Relaxed surfaces of Mn7O8 (Fm-3m)

Miller indices refer to the conventional cell with roughly a = 8.8 Å. A slab's termination, or an adsorbate's site, needn't be the most stable one. Unless it was free, the lattice is the bulk crystal's, which may come from another functional.

A (100) slab (21 Mn and 24 O atoms, net moment 9 μB), relaxed in r2SCAN+U with the first 15 atoms held:
45
Lattice="6.1948 0 0 0 6.2398 0 0 0 25.5453" pbc="T T F"
Mn 3.052 0 11.543
O 1.688 1.755 11.536
O 4.416 1.755 11.55
Mn 3.052 3.12 11.543
Mn 6.15 3.12 11.543
O 1.688 4.485 11.536
O 4.416 4.485 11.55
O 3.042 3.12 13.472
O 3.013 0 13.729
Mn 1.481 1.56 13.741
Mn 4.578 1.56 13.741
Mn 1.481 4.68 13.741
Mn 4.578 4.68 13.741
O 6.144 3.12 13.753
O 6.115 0 14.009
Mn 3.211 0 7.207
O 4.932 1.356 7.248
Mn 0.03 3.12 7.195
O 4.932 4.884 7.248
Mn 0.089 0 7.277
O 1.461 1.369 7.385
O 1.461 4.871 7.385
O 3.184 0 9.411
Mn 1.549 1.54 9.405
Mn 4.7 1.534 9.372
O 6.165 3.12 9.388
Mn 1.549 4.699 9.405
Mn 4.7 4.705 9.372
O 0.211 0 9.488
O 2.971 3.12 9.621
Mn 3.007 0 15.935
O 1.273 1.363 15.933
O 4.744 1.362 15.925
Mn 6.112 3.12 15.939
O 1.273 4.877 15.933
O 4.744 4.878 15.925
Mn 6.106 0 15.952
O 6.102 0 17.901
O 2.996 0 18.117
Mn 1.488 1.619 18.076
Mn 4.459 1.613 18.06
O 6.059 3.12 18.1
Mn 1.488 4.62 18.076
Mn 4.459 4.627 18.06
O 2.967 3.12 18.294

A (211) slab (42 Mn and 48 O atoms, net moment 22 μB), relaxed in r2SCAN+U:
90
Lattice="6.2398 0 0 0 15.266 0 0 0 24.9832" pbc="T T F"
O 4.664 4.128 7.341
O 1.464 4.183 7.296
Mn 4.65 0.35 7.417
Mn 1.324 8.046 7.706
O 0.219 9.617 7.829
Mn 3.087 5.077 7.962
Mn 6.155 5.118 8.02
O 3.17 1.313 8.124
O 3.071 8.939 8.219
O 6.226 1.147 8.279
Mn 0.102 12.797 8.352
Mn 1.539 2.53 8.523
O 1.545 6.276 8.599
O 4.56 6.134 8.769
Mn 4.771 9.931 8.845
O 4.901 14.118 8.848
Mn 4.569 2.683 8.958
Mn 1.693 10.306 9.054
O 1.39 14.073 9.11
O 3.04 3.909 9.742
Mn 0.022 0.016 9.804
Mn 3.027 0.043 9.777
O 6.227 3.822 9.796
Mn 3.336 7.592 9.774
O 6.193 11.499 9.877
O 3.164 11.312 10.037
O 1.337 1.061 10.623
O 4.871 1.067 10.584
Mn 1.55 5.042 10.65
Mn 4.636 5.016 10.689
O 4.548 9.05 10.829
O 1.758 9.09 10.847
Mn 4.64 12.714 10.763
Mn 1.56 12.745 10.857
O 6.188 14.13 11.374
Mn 0.063 2.53 11.507
O 3.132 6.384 11.552
Mn 3.153 10.162 11.624
O 3.121 13.992 11.595
Mn 0.005 10.167 11.651
O 0.025 6.176 11.805
Mn 1.575 7.622 12.439
O 1.79 11.285 12.407
O 4.503 11.277 12.407
Mn 4.652 0.008 12.459
Mn 4.695 7.608 12.545
Mn 1.532 15.222 12.525
O 4.909 3.944 12.576
O 1.383 3.952 12.577
O 3.145 9.053 13.178
Mn 3.125 5.062 13.332
O 0.001 1.237 13.388
Mn 0.033 5.067 13.36
O 0.012 8.846 13.431
Mn 3.183 12.7 13.476
O 3.068 1.1 13.609
Mn 4.68 2.484 14.127
O 4.878 6.139 14.137
Mn 1.521 2.515 14.22
O 1.428 6.179 14.155
Mn 1.517 10.213 14.294
Mn 4.67 10.188 14.333
O 1.752 14.163 14.399
O 4.457 14.168 14.361
O 0.044 3.918 14.946
O 3.073 3.73 15.106
Mn 0.216 7.637 15.209
O 6.16 11.321 15.241
O 3.107 11.408 15.187
Mn 3.142 15.213 15.18
Mn 6.146 15.187 15.206
O 4.51 1.156 15.873
Mn 4.813 4.924 15.929
Mn 1.449 12.547 16.025
O 1.781 1.111 16.135
Mn 1.651 5.298 16.138
O 1.441 9.095 16.214
O 4.665 8.953 16.385
Mn 4.659 12.7 16.46
Mn 3.222 2.432 16.631
O 3.106 14.082 16.704
O 6.191 6.29 16.764
O 0.05 13.917 16.859
Mn 3.035 10.111 16.963
Mn 6.207 10.152 17.022
O 3.339 5.612 17.154
Mn 4.444 7.183 17.277
O 1.544 11.102 17.642
Mn 1.53 14.879 17.566
O 4.584 11.046 17.687

A (210) slab (42 Mn and 48 O atoms, net moment 18 μB), relaxed in r2SCAN+U with the first 32 atoms held:
90
Lattice="8.7926 0 0 4.3645 9.8588 0 0 0 25.4115" pbc="T T F"
O 8.736 2.813 10.43
O 8.722 9.594 11.061
Mn 4.333 4.908 11.174
O 6.543 4.913 11.19
Mn 8.729 4.908 11.174
O 10.915 4.903 11.158
Mn 6.515 9.837 11.174
Mn 10.911 9.837 11.174
O 8.736 0.222 11.288
O 8.722 7.003 11.918
O 6.799 1.943 12.145
O 1.866 1.949 12.163
Mn 8.729 1.946 12.154
Mn 6.515 6.875 12.154
Mn 10.911 6.875 12.154
O 4.308 6.748 12.391
O 8.722 3.67 13.021
Mn 2.119 3.913 13.134
Mn 6.515 3.913 13.134
Mn 4.301 8.843 13.134
O 6.487 8.838 13.118
Mn 8.697 8.843 13.134
O 4.308 4.157 13.248
O 10.907 8.848 13.151
O 8.722 1.079 13.878
Mn 2.119 0.952 14.115
Mn 6.515 0.952 14.115
Mn 4.301 5.881 14.115
O 6.23 5.884 14.124
O 11.164 5.878 14.106
O 4.308 0.824 14.351
O 4.293 7.605 14.981
O 8.957 1.908 7.243
Mn 2.087 2.201 7.268
O 4.117 2.217 7.333
Mn 7.15 2.427 7.422
Mn 8.879 7.087 7.395
O 10.969 7.148 7.373
O 6.633 7.176 7.405
Mn 4.427 6.996 7.461
Mn 4.286 3.858 8.246
O 6.225 3.904 8.263
O 4.604 8.84 8.27
O 2.38 3.929 8.352
Mn 6.519 8.818 8.371
Mn 11.223 8.863 8.404
O 8.513 8.807 8.493
O 6.613 0.942 9.035
O 4.36 5.664 9.013
O 2.192 0.765 9.14
Mn 4.409 1.049 9.077
Mn 8.835 0.978 9.147
Mn 6.58 5.809 9.115
Mn 10.911 5.842 9.116
O 8.734 6.169 9.297
O 4.349 2.93 10.192
Mn 8.698 7.892 10.231
O 10.626 7.911 10.208
Mn 2.204 2.943 10.254
Mn 6.464 2.918 10.262
O 6.79 7.836 10.258
Mn 4.309 2.942 15.022
O 6.499 2.931 15.026
Mn 6.511 7.774 15.039
O 2.091 2.924 15.129
Mn 8.692 2.884 15.065
Mn 10.861 7.774 15.051
O 8.671 8.156 15.2
O 4.274 5.012 15.859
O 6.296 0.089 16.119
O 2.433 0.09 16.244
Mn 6.431 4.912 16.236
Mn 10.782 4.869 16.24
Mn 8.737 9.846 16.158
O 8.585 4.933 16.423
O 4.496 1.762 16.895
O 10.791 6.844 16.93
O 8.375 1.849 16.985
Mn 6.465 1.887 16.975
Mn 4.16 6.756 17.042
O 6.425 6.977 16.991
Mn 8.583 6.96 17.02
Mn 2.395 2.003 17.124
Mn 5.827 8.864 17.664
Mn 8.573 3.565 17.832
O 8.893 8.902 17.77
O 6.684 3.528 17.862
O 1.61 3.581 17.949
Mn 10.92 8.692 17.946
O 4.047 8.415 18.209

A (311) slab (28 Mn and 32 O atoms, net moment 14.4 μB), relaxed in r2SCAN+U with the first 23 atoms held:
60
Lattice="6.2398 0 0 -3.1199 10.3204 0 0 0 24.6153" pbc="T T F"
O 3.12 9.489 10.623
O 0 9.354 10.842
O 1.365 4.373 10.933
O 4.875 4.373 10.933
Mn 1.56 0.444 11.52
Mn 4.68 0.444 11.52
Mn 0 5.605 11.52
Mn 3.12 5.605 11.52
O -1.365 6.836 12.107
O 1.365 6.836 12.107
O 0 1.856 12.198
O 3.12 1.72 12.417
Mn 1.56 3.247 12.84
Mn 4.68 3.247 12.84
Mn 0 8.407 12.84
O 0 4.773 13.262
O 3.12 4.638 13.481
O -1.365 9.978 13.572
O 1.365 9.978 13.572
Mn 0 0.889 14.159
Mn 3.12 0.889 14.159
Mn -1.56 6.049 14.159
Mn 1.56 6.049 14.159
O 0 1.177 7.28
Mn 3.12 7.831 7.649
Mn 1.511 2.447 7.731
Mn 4.729 2.447 7.731
O 3.12 3.656 8.012
O 0 3.833 8.302
O -1.75 9.139 8.323
O 1.75 9.139 8.323
Mn 0 0.077 8.843
Mn 1.583 5.06 8.925
Mn 4.657 5.06 8.925
Mn 0 10.194 8.885
O 3.12 6.52 9.322
O 1.416 1.237 9.493
O 4.824 1.237 9.493
O 0 6.439 9.73
Mn -1.564 7.963 10.25
Mn 1.564 7.963 10.25
Mn 0 2.785 10.29
O 1.759 2.118 14.724
O 4.481 2.118 14.724
O 0 7.443 14.721
O 3.12 7.499 14.81
Mn -1.589 8.782 15.526
Mn 1.589 8.782 15.526
Mn 3.12 3.702 15.758
O 0 10.271 15.845
O 0 0.181 16.206
O 1.665 5.309 16.168
O 4.575 5.309 16.168
Mn 1.633 1.243 16.733
Mn 4.607 1.243 16.733
Mn 0 6.408 16.72
Mn 3.12 6.525 16.753
O -1.497 7.554 17.189
O 1.497 7.554 17.189
O 3.12 2.337 17.319
